Relaxed point defects in Ca6GeO8 (Fm-3m)

Each is one defect in a periodic cell, named by the atoms that it adds and removes. Nearby atoms may have rearranged, and its site needn't be the most stable one. Unless it was free, the lattice is the bulk crystal's, which may come from another functional.

O in place of one Ge atom (Ca36Ge5O49, charge -4), loosely relaxed in r2SCAN:
90
Lattice="9.3997 -4.6998 4.6998 9.3997 4.6998 -4.6998 4.6998 9.3997 4.6998" pbc="T T T"
Ca 7.116 4.668 -2.406
Ca 11.689 4.671 -2.419
Ca 9.4 6.961 -2.38
O 11.752 7.032 -2.35
O 9.41 4.657 -2.082
O 9.404 1.916 0.007
Ca 2.318 2.265 -0.002
Ca 11.724 2.345 -0.022
Ca 16.478 2.253 -0.003
Ca 7.078 2.355 -0.022
O 4.713 2.708 -0.009
O 14.088 2.725 0.001
Ge 4.703 4.671 -0.003
O 6.655 4.674 0.016
O 12.16 4.683 0.024
Ge 14.098 4.674 0
O 16.031 4.701 0.013
O 14.089 6.676 0.004
Ca 7.046 7.025 -0.001
Ca 11.705 6.998 -0.024
Ca 16.448 7.026 -0.001
O 9.392 7.41 0.014
Ge 9.4 9.374 0.002
O 11.36 9.352 -0.004
O 14.11 11.538 0.002
Ca 11.804 11.771 0.002
O 9.399 -0.016 1.93
O 18.784 9.369 1.937
O 4.694 4.649 1.957
O 14.106 4.674 1.998
O 9.418 9.378 1.953
Ca 4.681 2.284 2.305
Ca 9.401 2.329 2.348
O 11.748 2.325 2.346
Ca 14.12 2.273 2.315
O 16.448 2.336 2.343
Ca 2.347 4.674 2.343
Ca 11.75 4.672 2.347
Ca 16.502 4.651 2.322
O 7.065 7.007 2.339
Ca 14.101 7.013 2.346
O 16.449 7.024 2.347
Ca 11.777 9.389 2.315
Ca 16.425 9.39 2.325
Ca 9.402 11.724 2.344
Ca 14.1 11.788 2.29
Ca 7.086 -0.047 2.381
Ca 11.716 -0.046 2.392
O 7.054 2.316 2.353
Ca 7.004 4.694 2.371
O 11.754 7.017 2.352
Ca 4.702 7.076 2.4
Ca 9.38 7.067 2.384
Ca 18.823 7.063 2.4
Ca 6.989 9.37 2.406
O 11.743 11.705 2.364
O 16.468 11.705 2.363
O 14.083 -0.037 2.741
O 9.393 4.665 2.7
O 4.718 -0.024 2.759
O 18.809 4.694 2.757
O 14.104 9.355 2.753
O 9.393 -3.005 4.71
O 9.395 -1.492 4.669
O 12.157 -0.007 4.704
O 14.113 1.928 4.675
Ca 11.803 2.353 4.725
O 9.407 2.67 4.693
O 7.456 4.646 4.687
Ge 9.402 4.668 4.696
O 11.344 4.66 4.673
O 16.844 4.667 4.683
O 9.423 6.611 4.694
O 18.779 6.63 4.71
Ca 11.778 6.995 4.717
Ca 16.425 6.984 4.72
Ca 7.003 7.084 4.697
O 14.099 7.419 4.693
O 7.302 9.358 4.7
O 12.108 9.368 4.699
Ge 14.101 9.372 4.697
O 16.094 9.369 4.697
O 20.902 9.358 4.699
O 14.092 4.661 6.787
O 11.737 2.312 7.037
Ca 9.398 7.026 7.04
O 11.743 7.037 7.044
O 16.445 7.036 7.046
Ca 11.811 4.671 7.118
Ca 14.099 6.95 7.092

O in place of one Ge atom (Ca36Ge5O49, charge -1, atomic moments summing to 2.5 μB), loosely relaxed in r2SCAN:
90
Lattice="9.3997 -4.6998 4.6998 9.3997 4.6998 -4.6998 4.6998 9.3997 4.6998" pbc="T T T"
O 11.736 2.358 -2.358
O 11.738 7.038 -2.358
Ca 11.739 4.7 -2.303
O 9.393 4.697 -2.148
O 9.385 1.954 0.002
Ca 16.399 2.28 -0.002
Ca 7.044 2.362 -0.013
Ca 11.723 2.352 -0.002
O 4.69 2.737 -0.003
O 14.057 2.759 0.001
O 6.649 4.699 -0.004
O 12.116 4.711 0.011
Ge 14.085 4.705 0.008
O 16.037 4.702 0.005
O 14.078 6.681 0.002
Ca 16.434 7.044 -0.003
Ca 11.719 7.052 -0.003
O 9.381 7.436 0.007
O 11.345 9.398 -0.003
O 14.101 11.526 0
O 18.76 9.394 1.939
O 9.383 0.002 1.953
O 4.684 4.69 1.958
O 14.084 4.704 1.983
O 9.386 9.396 1.962
Ca 9.379 -2.339 2.349
Ca 16.395 -0.003 2.275
Ca 4.685 2.34 2.337
O 7.037 2.345 2.345
O 11.735 2.348 2.347
Ca 14.091 2.335 2.332
Ca 7.022 4.697 2.345
Ca 16.447 4.69 2.335
Ca 14.084 7.046 2.349
O 16.433 7.05 2.349
Ca 11.742 9.407 2.333
Ca 16.424 9.398 2.342
Ca 7.042 -0.01 2.364
Ca 11.724 -0.003 2.358
Ca 9.385 2.345 2.352
O 16.435 2.355 2.353
Ca 18.782 2.361 2.352
Ca 11.733 4.698 2.352
Ca 21.136 4.708 2.362
O 11.736 7.049 2.351
O 7.038 7.056 2.356
Ca 9.384 7.056 2.361
Ca 18.79 7.059 2.365
O 11.735 11.74 2.355
Ca 14.078 11.736 2.35
Ca 18.788 11.742 2.355
O 4.685 0.003 2.745
O 14.062 -0.003 2.749
O 9.381 4.692 2.716
O 18.787 4.702 2.738
O 14.085 9.393 2.744
Ca 11.735 -2.3 4.7
O 9.397 -2.136 4.699
O 12.117 0.009 4.707
Ge 14.086 0 4.697
O 14.09 1.962 4.693
Ca 16.437 2.334 4.688
Ca 11.75 2.36 4.709
O 9.387 2.713 4.694
O 7.422 4.682 4.685
Ge 9.388 4.688 4.692
O 11.342 4.691 4.698
O 16.812 4.688 4.691
Ge 18.784 4.7 4.698
O 18.758 6.646 4.703
O 9.391 6.651 4.695
Ca 7.038 6.995 4.698
Ca 11.743 7.034 4.707
Ca 16.421 7.04 4.699
Ca 21.1 7.116 4.699
O 14.083 7.441 4.696
O 6.081 9.395 4.694
O 7.509 9.396 4.701
O 12.101 9.397 4.699
Ge 14.078 9.397 4.698
O 16.064 9.397 4.699
O 20.958 9.399 4.697
O 14.089 4.698 6.851
O 11.735 2.344 7.042
Ca 14.081 2.334 7.047
Ca 16.441 4.696 7.003
O 11.732 7.055 7.04
Ca 18.786 7.052 7.044
Ca 11.69 4.697 7.122
O 16.432 7.037 7.056

O in place of one Ge atom (Ca36Ge5O49, charge -3, atomic moments summing to 0.8 μB), loosely relaxed in r2SCAN:
90
Lattice="9.3997 -4.6998 4.6998 9.3997 4.6998 -4.6998 4.6998 9.3997 4.6998" pbc="T T T"
Ca 7.089 4.671 -2.399
Ca 11.722 4.667 -2.412
Ca 11.749 9.373 -2.353
Ca 9.402 6.987 -2.341
O 11.75 7.03 -2.349
O 9.412 4.68 -2.097
O 9.403 1.924 0.005
Ca 2.342 2.273 0.003
Ca 7.073 2.35 -0.018
Ca 11.73 2.341 -0.019
Ca 16.458 2.271 -0.006
O 4.711 2.708 -0.007
O 14.092 2.719 0.001
Ge 4.703 4.673 -0.004
O 6.659 4.677 0.011
O 12.156 4.682 0.019
Ge 14.1 4.674 0
O 16.039 4.695 0.011
O 14.093 6.668 0.005
Ca 7.04 7.028 0.003
Ca 11.722 7.006 -0.015
Ca 16.451 7.027 -0.001
O 9.392 7.407 0.013
Ge 9.399 9.376 0.003
O 11.355 9.351 -0.004
O 14.104 11.53 0.002
Ca 11.804 11.75 0.001
O 9.4 -0.018 1.937
O 18.785 9.37 1.943
O 4.695 4.654 1.953
O 14.107 4.674 1.992
O 9.415 9.378 1.954
Ca 4.687 2.295 2.318
Ca 9.401 2.33 2.349
O 11.749 2.325 2.347
Ca 14.114 2.286 2.323
O 16.453 2.334 2.341
Ca 11.751 4.672 2.347
Ca 16.492 4.656 2.328
O 7.059 7.012 2.339
Ca 14.1 7.016 2.347
O 16.448 7.023 2.347
Ca 11.775 9.389 2.319
Ca 16.429 9.387 2.327
Ca 9.406 11.727 2.342
Ca 14.102 11.762 2.28
Ca 7.077 -0.04 2.372
Ca 11.726 -0.04 2.382
O 7.053 2.319 2.352
Ca 7.013 4.691 2.369
O 11.752 7.019 2.351
Ca 4.699 7.054 2.412
Ca 9.381 7.058 2.379
Ca 18.819 7.058 2.391
Ca 7.012 9.371 2.407
O 11.745 11.712 2.364
O 16.464 11.707 2.365
O 14.086 -0.031 2.737
O 9.397 4.666 2.705
O 4.719 -0.022 2.755
O 18.805 4.692 2.75
O 14.103 9.357 2.754
O 9.393 -3.044 4.705
O 9.388 -1.564 4.685
O 12.154 -0.011 4.702
O 14.11 1.935 4.682
Ca 11.794 2.346 4.719
O 9.41 2.674 4.694
O 7.458 4.648 4.688
Ge 9.403 4.667 4.696
O 11.353 4.662 4.677
O 16.839 4.669 4.688
O 9.42 6.613 4.693
O 18.782 6.632 4.708
Ca 11.763 7.005 4.708
Ca 16.437 6.996 4.711
Ca 7 7.07 4.702
O 14.098 7.415 4.696
O 7.327 9.362 4.702
O 12.113 9.37 4.699
Ge 14.101 9.376 4.695
O 16.088 9.37 4.699
O 20.888 9.358 4.691
O 14.087 4.682 6.801
O 11.74 2.314 7.037
Ca 9.392 7.028 7.036
O 11.745 7.037 7.044
Ca 11.782 4.671 7.1
Ca 14.094 6.976 7.052
O 16.441 7.034 7.05

O in place of one Ge atom (Ca36Ge5O49, charge +1, atomic moments summing to 2.5 μB), loosely relaxed in r2SCAN:
90
Lattice="9.3997 -4.6998 4.6998 9.3997 4.6998 -4.6998 4.6998 9.3997 4.6998" pbc="T T T"
O 9.837 4.745 -4.264
O 9.571 4.703 -2.835
O 7.075 2.372 -2.357
O 11.75 2.363 -2.351
O 11.755 7.034 -2.347
Ca 11.769 9.411 -2.335
Ca 11.886 4.698 -2.217
O 7.433 0.003 -0.004
O 9.407 1.979 -0.021
Ca 7.055 2.342 0.001
Ca 11.758 2.329 0.016
Ca 16.421 2.374 -0.012
O 4.695 2.72 -0.005
O 14.095 2.754 0.005
Ge 4.705 4.692 -0.007
O 6.685 4.693 -0.022
O 12.13 4.704 0.031
Ge 14.121 4.709 0.029
O 16.065 4.704 0.013
O 14.099 6.663 0.005
Ca 7.05 7.04 -0.004
Ca 11.758 7.067 0.022
O 9.397 7.421 -0.007
Ge 9.396 9.395 0.007
O 11.35 9.392 0.011
O 14.075 11.569 -0.029
O 1.865 0 0.169
O 9.407 0.008 1.948
O 4.712 4.69 1.946
O 18.786 9.394 1.948
O 14.11 4.696 1.985
O 9.384 9.393 1.985
Ca 11.745 0 2.348
Ca 16.375 -0.005 2.336
Ca 9.404 2.35 2.346
O 16.479 2.32 2.346
O 7.056 2.352 2.347
Ca 14.098 2.353 2.349
Ca 7.054 4.693 2.339
Ca 18.799 7.048 2.346
Ca 9.396 11.74 2.346
Ca 14.108 11.659 2.348
Ca 7.066 0.002 2.355
O 11.756 2.344 2.351
Ca 4.724 2.363 2.359
Ca 18.811 2.436 2.352
Ca 11.752 4.701 2.359
Ca 16.452 4.702 2.353
Ca 9.404 7.041 2.351
Ca 14.101 7.046 2.356
O 16.453 7.044 2.355
O 7.046 7.07 2.373
O 11.749 7.055 2.354
Ca 11.745 9.396 2.356
Ca 16.461 9.381 2.358
Ca 18.816 11.723 2.358
O 4.732 0 2.733
O 14.097 -0.012 2.726
O 9.393 4.699 2.722
O 18.807 4.707 2.741
O 14.104 9.39 2.732
Ca 11.754 -2.264 4.71
O 9.388 -2.165 4.685
O 12.141 0.008 4.703
O 14.112 1.947 4.683
Ca 7.057 2.344 4.701
Ca 11.75 2.35 4.694
O 9.401 2.724 4.692
O 7.429 4.682 4.694
Ge 9.398 4.687 4.685
O 11.347 4.7 4.687
O 16.83 4.686 4.699
O 18.784 6.648 4.709
O 9.384 6.674 4.7
Ca 7.056 6.955 4.706
Ca 11.75 7.047 4.698
Ca 16.443 7.048 4.698
Ca 21.106 7.026 4.686
O 14.1 7.442 4.695
Ge 14.1 9.399 4.697
O 16.075 9.394 4.699
O 21.024 9.396 4.669
O 14.075 4.693 6.922
O 11.747 2.343 7.044
Ca 14.09 2.324 7.004
Ca 11.719 4.695 7.01
Ca 16.44 4.693 6.977
O 11.75 7.049 7.046
Ca 14.087 7.071 7.015
O 16.447 7.02 7.077

O in place of one Ge atom (Ca36Ge5O49, charge -5, atomic moments summing to 0.9 μB), loosely relaxed in r2SCAN:
90
Lattice="9.3997 -4.6998 4.6998 9.3997 4.6998 -4.6998 4.6998 9.3997 4.6998" pbc="T T T"
Ca 7.195 4.698 -2.397
Ca 11.755 4.689 -2.427
Ca 9.462 6.992 -2.428
O 11.82 7.046 -2.354
O 9.48 4.693 -2.149
O 11.193 0.084 -0.079
O 9.368 1.988 0
Ca 2.366 2.309 -0.034
Ca 11.79 2.342 -0.027
Ca 16.574 2.279 -0.009
Ca 7.079 2.393 -0.034
O 4.764 2.74 -0.011
O 14.156 2.782 -0.008
Ge 4.766 4.705 0.018
O 12.209 4.698 0.017
Ge 14.159 4.701 0
O 16.107 4.73 0.011
O 14.146 6.687 0.001
Ca 11.761 7.006 -0.032
Ca 7.095 7.053 -0.005
O 9.444 7.418 0.007
O 11.448 9.321 -0.024
Ge 9.469 9.361 -0.018
O 14.179 11.536 -0.007
Ca 11.896 11.781 -0.014
O 6.744 4.711 0.061
O 9.406 0.014 1.942
O 9.465 9.392 1.947
O 4.742 4.681 1.963
O 14.161 4.704 1.994
Ca 11.874 -0.022 2.246
Ca 4.73 2.313 2.299
Ca 9.446 2.331 2.331
O 11.804 2.345 2.324
Ca 14.181 2.276 2.284
O 16.496 2.36 2.349
Ca 2.394 4.69 2.331
Ca 11.809 4.683 2.339
Ca 16.549 4.683 2.336
O 7.12 7.037 2.34
O 11.794 7.027 2.344
O 16.503 7.059 2.342
Ca 11.78 9.418 2.296
O 11.783 11.744 2.34
Ca 14.148 11.794 2.291
Ca 7.116 -0.024 2.383
O 7.092 2.343 2.359
Ca 7.06 4.717 2.383
Ca 4.762 7.116 2.393
Ca 9.431 7.084 2.376
Ca 14.146 7.061 2.354
Ca 18.881 7.111 2.424
Ca 7.067 9.416 2.382
Ca 16.507 9.41 2.372
O 16.526 11.723 2.363
O 4.77 0.004 2.748
O 9.445 4.685 2.701
O 18.866 4.685 2.707
O 14.073 9.391 2.706
O 14.221 0.022 2.835
O 9.45 -2.152 4.684
O 12.206 0.02 4.68
O 14.165 1.98 4.699
Ca 11.844 2.346 4.7
Ca 7.109 2.353 4.705
O 9.46 2.693 4.687
O 7.511 4.671 4.696
Ge 9.46 4.687 4.687
O 11.409 4.676 4.656
O 16.906 4.701 4.666
O 18.926 6.54 4.668
O 9.472 6.639 4.684
Ca 11.817 7.006 4.711
Ca 7.055 7.109 4.699
Ca 16.561 7.117 4.706
O 14.109 7.448 4.674
O 7.307 9.393 4.693
O 12.094 9.395 4.694
Ge 14.035 9.41 4.681
O 21.086 9.384 4.701
O 17.934 9.003 5.024
O 9.462 4.698 6.604
O 14.153 4.705 6.836
Ca 18.84 7.165 6.917
O 11.796 2.336 7.025
O 11.781 7.056 7.03
O 16.498 7.052 7.031
Ca 11.877 4.694 7.107
Ca 9.458 7.033 7.055
Ca 14.164 7.002 7.087

Ca in place of one O atom (Ca37Ge6O47, charge +2), relaxed in r2SCAN:
90
Lattice="9.3997 -4.6998 4.6998 9.3997 4.6998 -4.6998 4.6998 9.3997 4.6998" pbc="T T T"
O 11.779 7.035 -2.44
Ca 11.72 4.698 -2.291
O 9.401 4.694 -2.186
Ca 7.049 2.322 -0.055
Ca 16.538 2.357 -0.062
O 4.714 2.755 -0.064
O 14.107 2.785 -0.061
Ge 14.257 4.696 -0.053
O 16.149 4.706 -0.066
O 14.1 6.613 -0.06
O 11.349 9.383 -0.051
Ca 11.802 11.745 -0.058
O 14.133 11.977 -0.096
O 9.404 2.307 -0.023
Ca 11.766 2.343 -0.044
O 6.919 4.695 -0.026
Ca 9.382 4.699 0.043
O 11.736 4.697 -0.007
O 9.403 7.1 -0.02
Ca 11.761 7.054 -0.045
O 9.421 0.007 1.848
O 4.719 4.684 1.873
O 14.125 4.7 1.869
O 9.405 9.402 1.872
O 18.818 9.397 1.928
Ca 7.076 -0.01 2.289
Ca 11.775 0.004 2.285
Ca 16.49 -0.003 2.285
Ca 4.704 2.328 2.275
O 7.048 2.327 2.31
Ca 9.419 2.305 2.327
O 11.788 2.329 2.31
Ca 14.13 2.34 2.281
Ca 18.812 2.34 2.27
O 16.451 2.359 2.276
Ca 7.012 4.683 2.329
Ca 11.804 4.697 2.321
Ca 16.498 4.692 2.281
Ca 14.121 7.044 2.286
O 16.47 7.049 2.293
O 7.057 7.09 2.329
Ca 9.418 7.09 2.329
O 11.787 7.068 2.314
Ca 18.826 7.057 2.282
Ca 11.778 9.403 2.289
Ca 16.475 9.399 2.307
O 11.755 11.735 2.276
Ca 14.11 11.759 2.3
O 16.477 11.757 2.259
O 9.4 4.699 2.507
O 4.687 -0.006 2.722
O 14.144 -0.007 2.701
O 18.829 4.684 2.735
O 14.124 9.421 2.726
O 9.428 -2.436 4.609
Ca 11.694 -2.226 4.638
O 12.134 0.021 4.637
Ge 14.077 -0.004 4.637
O 14.142 1.927 4.633
Ca 7.075 2.349 4.643
Ca 11.775 2.353 4.641
Ca 16.455 2.36 4.629
O 9.42 2.758 4.635
O 7.467 4.677 4.641
O 11.354 4.701 4.632
O 16.893 4.699 4.619
Ge 18.831 4.804 4.641
O 9.4 6.641 4.636
O 18.824 6.721 4.64
Ca 7.032 6.922 4.647
Ca 11.766 7.036 4.644
Ca 16.473 7.068 4.631
O 14.124 7.386 4.632
Ge 14.114 9.3 4.639
O 12.181 9.401 4.641
O 16.053 9.412 4.642
O 21.73 9.399 4.647
Ge 9.421 4.693 4.669
Ca 16.451 4.704 6.85
Ca 11.764 -0.005 6.999
O 11.764 2.349 6.992
Ca 14.111 2.319 6.965
Ca 11.77 4.701 6.975
Ca 9.415 7.047 6.993
O 11.759 7.043 6.985
O 16.474 7.026 6.997
Ca 14.113 7.065 6.999
Ca 18.825 7.059 7
O 14.137 4.682 7.216
Ge 14.215 4.625 9.157

Ca in place of one O atom (Ca37Ge6O47, charge +4), loosely relaxed in r2SCAN:
90
Lattice="9.3997 -4.6998 4.6998 9.3997 4.6998 -4.6998 4.6998 9.3997 4.6998" pbc="T T T"
O 9.439 4.698 -2.824
O 7.059 2.372 -2.37
O 11.722 2.366 -2.367
Ca 14.082 2.351 -2.351
O 11.723 7.038 -2.366
Ca 9.395 2.345 -2.345
Ca 11.742 4.701 -2.155
Ca 4.917 0.004 -0.005
O 7.151 -0.001 0
Ge 9.489 -0.001 0.001
O 11.42 -0.001 0.001
O 16.659 0.001 0
Ge 18.495 0 0.001
O 9.389 1.927 -0.002
O 4.64 2.292 -0.003
Ca 11.748 2.333 0.011
Ca 7.066 2.372 0
Ca 16.396 2.379 -0.005
O 14.072 2.807 -0.005
O 6.617 4.697 0
O 12.147 4.703 0.042
O 15.988 4.696 -0.006
O 14.072 6.601 -0.004
Ca 7.069 7.037 -0.013
Ca 16.415 7.024 -0.005
Ca 11.743 7.074 0.019
O 9.394 7.491 0
O 11.318 9.399 0.003
O 14.139 12.225 0.003
Ge 14.081 4.706 0.19
O 9.389 -0.005 1.927
O 4.694 4.699 1.908
O 18.772 9.404 1.893
O 14.086 4.703 2.073
Ca 9.391 -2.345 2.346
Ca 14.089 -2.347 2.347
O 4.633 0 2.27
Ca 11.752 0.012 2.332
Ca 9.384 2.325 2.34
O 16.446 2.339 2.341
Ca 18.797 2.339 2.326
Ca 7.043 4.681 2.326
Ca 16.442 4.701 2.34
O 11.749 7.044 2.341
Ca 18.786 7.036 2.336
Ca 11.767 9.401 2.326
O 7.056 -2.37 2.371
O 11.727 -2.365 2.365
Ca 7.061 0 2.377
Ca 16.403 -0.004 2.374
Ca 4.69 2.347 2.352
O 11.742 2.348 2.352
O 7.049 2.359 2.357
Ca 14.086 2.365 2.363
Ca 2.369 4.713 2.363
Ca 11.715 4.707 2.376
Ca 9.389 7.047 2.351
O 16.442 7.048 2.353
O 7.023 7.067 2.362
Ca 14.085 7.061 2.375
O 9.341 9.402 2.405
Ca 16.447 9.388 2.367
O 18.807 4.69 2.633
O 14.086 -0.003 2.809
O 9.372 4.705 2.799
O 14.089 9.402 2.774
Ge 18.803 4.691 4.522
O 9.44 -2.827 4.697
Ca 11.743 -2.154 4.699
O 12.172 0.04 4.706
Ge 14.103 0.18 4.708
O 14.107 2.069 4.71
Ca 11.741 2.36 4.7
O 9.386 2.628 4.697
Ge 9.381 4.512 4.694
O 7.447 4.659 4.696
O 11.289 4.706 4.705
O 16.872 4.694 4.66
O 18.787 6.591 4.704
Ca 7.042 6.856 4.698
Ca 11.762 7.022 4.701
Ca 21.103 7.026 4.706
O 9.333 7.127 4.699
Ca 16.452 7.068 4.688
O 14.089 7.473 4.704
Ca 16.442 4.701 6.854
Ca 11.696 4.706 7.021
O 11.747 2.36 7.061
Ca 14.098 2.373 7.062
O 14.14 4.703 7.528

Ca in place of one O atom (Ca37Ge6O47, charge +3, atomic moments summing to 0.3 μB), loosely relaxed in r2SCAN:
90
Lattice="9.3997 -4.6998 4.6998 9.3997 4.6998 -4.6998 4.6998 9.3997 4.6998" pbc="T T T"
O 9.406 4.698 -2.774
O 7.059 2.369 -2.367
O 11.724 2.353 -2.353
O 11.722 7.05 -2.351
Ca 9.396 2.345 -2.345
Ca 14.087 2.349 -2.349
Ca 11.739 4.7 -2.258
Ca 4.834 0.004 -0.005
O 7.151 0 0
Ge 9.461 -0.001 0.002
O 11.401 -0.001 0.001
O 16.736 0.002 -0.002
Ge 18.609 0 0
O 9.381 1.93 0.001
O 4.676 2.333 -0.002
Ca 11.739 2.336 0.001
Ca 7.064 2.377 0.002
Ca 16.41 2.368 -0.003
O 14.075 2.795 -0.005
O 6.618 4.698 0
O 12.153 4.701 0.003
O 15.996 4.701 0.001
O 14.078 6.612 -0.005
Ca 7.058 7.045 -0.003
Ca 16.42 7.038 0.001
Ca 11.74 7.064 0.009
O 9.391 7.485 0.006
O 11.318 9.4 0.002
O 14.105 12.174 0.001
Ge 14.082 4.704 0.157
O 9.379 -0.002 1.93
O 4.692 4.693 1.914
O 18.774 9.405 1.905
O 14.083 4.701 2.051
Ca 9.393 -2.345 2.345
Ca 14.092 -2.345 2.345
O 4.671 0 2.312
Ca 11.74 0.002 2.337
Ca 9.386 2.329 2.342
O 11.741 2.346 2.347
O 16.441 2.349 2.348
Ca 18.795 2.342 2.333
Ca 7.04 4.692 2.336
O 11.753 7.034 2.334
Ca 18.787 7.041 2.342
O 7.023 7.051 2.35
Ca 11.764 9.399 2.322
O 7.056 -2.368 2.368
O 11.726 -2.352 2.352
Ca 7.059 0.002 2.381
Ca 16.415 -0.002 2.362
Ca 4.69 2.347 2.351
O 7.054 2.366 2.367
Ca 14.087 2.358 2.358
Ca 2.357 4.703 2.355
Ca 11.72 4.7 2.362
Ca 16.438 4.705 2.353
Ca 9.39 7.048 2.352
Ca 14.087 7.059 2.371
O 16.441 7.053 2.355
O 9.377 9.402 2.365
Ca 16.438 9.399 2.364
O 18.796 4.696 2.657
O 14.084 -0.005 2.794
O 9.378 4.705 2.788
O 14.081 9.399 2.771
Ge 18.798 4.696 4.557
O 9.405 -2.775 4.698
Ca 11.737 -2.256 4.699
O 12.17 0.001 4.701
Ge 14.098 0.145 4.704
O 14.096 2.044 4.704
Ca 11.737 2.347 4.695
O 9.383 2.649 4.699
Ge 9.382 4.544 4.695
O 7.453 4.697 4.699
O 11.296 4.7 4.699
O 16.87 4.699 4.699
O 18.784 6.607 4.706
Ca 7.039 6.958 4.7
Ca 11.759 7.018 4.698
Ca 21.115 7.037 4.703
O 9.371 7.086 4.699
Ca 16.44 7.064 4.698
O 14.079 7.47 4.701
Ca 11.709 4.704 7.032
Ca 16.437 4.701 6.956
O 11.742 2.353 7.052
Ca 14.096 2.367 7.059
O 14.104 4.702 7.476

Ca in place of one Ge atom (Ca37Ge5O48, charge -2), relaxed in r2SCAN:
90
Lattice="9.3997 -4.6998 4.6998 9.3997 4.6998 -4.6998 4.6998 9.3997 4.6998" pbc="T T T"
Ca 7.052 4.698 -2.351
O 9.404 4.696 -2.373
Ca 11.75 4.697 -2.355
Ca 9.4 7.046 -2.353
O 11.765 7.056 -2.337
O 9.402 1.951 0.01
Ca 2.35 2.347 -0.002
Ca 16.452 2.344 -0.001
Ca 7.062 2.362 -0.008
Ca 11.739 2.359 -0.007
O 4.716 2.737 -0.004
O 14.085 2.75 0.004
Ge 4.701 4.697 -0.001
O 6.661 4.7 0.014
O 12.148 4.708 0.02
Ge 14.101 4.704 0.006
O 16.053 4.72 0.008
O 14.098 6.687 0.005
Ca 7.052 7.047 -0.002
Ca 11.73 7.04 -0.009
O 9.397 7.437 0.015
Ge 9.4 9.398 0
O 11.36 9.384 -0.003
Ca 11.753 11.749 -0.004
O 14.104 11.768 0
O 18.785 9.393 1.946
O 9.399 0.009 1.952
O 4.697 4.682 1.959
O 14.105 4.704 1.988
O 9.417 9.401 1.96
Ca 4.694 2.334 2.331
O 11.748 2.35 2.346
Ca 14.108 2.33 2.335
Ca 2.352 4.697 2.349
Ca 11.751 4.695 2.349
Ca 16.473 4.689 2.339
O 7.064 7.033 2.339
Ca 14.1 7.047 2.346
O 16.447 7.05 2.346
Ca 7.051 9.398 2.35
Ca 11.763 9.401 2.335
Ca 16.439 9.403 2.338
Ca 9.399 11.748 2.349
Ca 14.1 11.753 2.343
Ca 9.401 -2.357 2.356
Ca 7.063 -0.011 2.359
Ca 11.739 -0.009 2.364
O 7.054 2.344 2.351
Ca 9.402 2.35 2.351
O 16.436 2.361 2.358
Ca 7.03 4.704 2.357
Ca 4.699 7.05 2.352
O 11.753 7.042 2.351
Ca 9.393 7.066 2.363
Ca 18.807 7.062 2.367
O 11.741 11.732 2.362
O 16.465 11.731 2.365
O 14.085 -0.005 2.739
O 9.398 4.692 2.709
O 18.805 4.714 2.74
O 14.102 9.387 2.745
O 4.717 0.003 2.752
O 9.398 -2.374 4.698
O 12.14 0.013 4.701
O 14.105 1.958 4.683
Ca 7.051 2.348 4.699
Ca 11.772 2.356 4.705
O 9.404 2.707 4.693
O 7.447 4.676 4.689
Ge 9.4 4.69 4.691
O 11.353 4.688 4.677
O 16.839 4.696 4.684
O 9.417 6.645 4.694
O 18.786 6.658 4.702
Ca 11.762 7.039 4.704
Ca 16.44 7.034 4.705
Ca 7.05 7.051 4.699
O 14.099 7.443 4.688
Ca 4.703 9.397 4.698
O 7.029 9.396 4.701
O 12.117 9.398 4.699
Ge 14.1 9.397 4.698
O 16.083 9.398 4.698
O 21.174 9.4 4.698
O 11.736 2.337 7.033
Ca 9.4 7.048 7.049
O 11.735 7.06 7.033
O 16.458 7.062 7.034
Ca 11.752 4.694 7.054
O 14.098 4.699 7.069

Ca in place of one Ge atom (Ca37Ge5O48, charge -1, atomic moments summing to 0.8 μB), loosely relaxed in r2SCAN:
90
Lattice="9.3997 -4.6998 4.6998 9.3997 4.6998 -4.6998 4.6998 9.3997 4.6998" pbc="T T T"
O 9.401 4.682 -2.382
Ca 11.78 4.689 -2.354
Ca 9.402 2.329 -2.33
O 11.754 7.05 -2.344
Ca 9.397 7.066 -2.332
O 7.423 -0.001 0
O 16.479 0.002 0.001
O 9.402 1.954 0.012
Ca 2.38 2.343 -0.005
Ca 16.422 2.347 -0.007
Ca 7.059 2.356 -0.001
Ca 11.745 2.355 -0.003
O 4.717 2.74 -0.001
O 14.084 2.744 0.003
Ge 4.7 4.698 -0.002
O 6.661 4.703 0.008
O 12.142 4.708 0.011
Ge 14.1 4.701 0.003
O 16.058 4.711 0.008
O 14.099 6.677 0.003
Ca 7.053 7.047 -0.002
Ca 11.743 7.045 -0.004
O 9.4 7.432 0.009
Ge 9.4 9.398 0
O 11.361 9.392 -0.005
O 14.105 11.774 0.016
O 9.4 0.011 1.955
O 4.7 4.688 1.964
O 14.104 4.702 1.98
O 9.419 9.399 1.957
O 18.787 9.394 1.952
Ca 16.422 -0.005 2.347
Ca 4.698 2.337 2.34
O 11.747 2.349 2.347
Ca 14.099 2.339 2.339
Ca 11.752 4.695 2.349
Ca 16.461 4.694 2.344
Ca 4.7 7.03 2.332
O 7.056 7.038 2.343
O 11.752 7.042 2.348
Ca 14.098 7.045 2.345
O 16.446 7.047 2.346
Ca 11.759 9.393 2.343
Ca 16.446 9.396 2.343
Ca 9.399 11.748 2.35
Ca 7.057 -0.005 2.355
Ca 11.744 -0.003 2.356
O 7.052 2.346 2.352
Ca 9.4 2.353 2.353
O 16.441 2.355 2.353
Ca 2.352 4.695 2.35
Ca 7.043 4.699 2.353
Ca 9.398 7.058 2.361
Ca 18.799 7.059 2.359
Ca 7.082 9.399 2.353
O 11.743 11.734 2.36
O 16.46 11.732 2.361
O 4.717 0.003 2.746
O 14.085 -0.002 2.74
O 9.4 4.695 2.719
O 18.803 4.709 2.733
O 14.103 9.386 2.743
O 9.399 -2.382 4.683
O 12.139 0.005 4.704
O 14.103 1.965 4.69
Ca 7.052 2.349 4.7
Ca 11.761 2.352 4.698
O 9.404 2.715 4.695
O 7.444 4.685 4.69
Ge 9.401 4.692 4.695
O 11.36 4.689 4.688
O 16.838 4.693 4.691
O 9.419 6.649 4.696
O 18.786 6.657 4.7
Ca 11.757 7.044 4.698
Ca 16.445 7.041 4.698
Ca 7.083 7.05 4.702
Ca 21.124 7.053 4.698
O 14.101 7.441 4.687
Ca 4.699 9.396 4.695
O 7.019 9.395 4.699
Ge 14.1 9.397 4.699
O 16.078 9.398 4.699
O 11.743 2.341 7.038
Ca 9.4 7.049 7.048
O 11.74 7.058 7.035
Ca 14.099 7.069 7.029
O 16.456 7.059 7.036
Ca 11.724 4.7 7.054
O 14.103 4.715 7.073
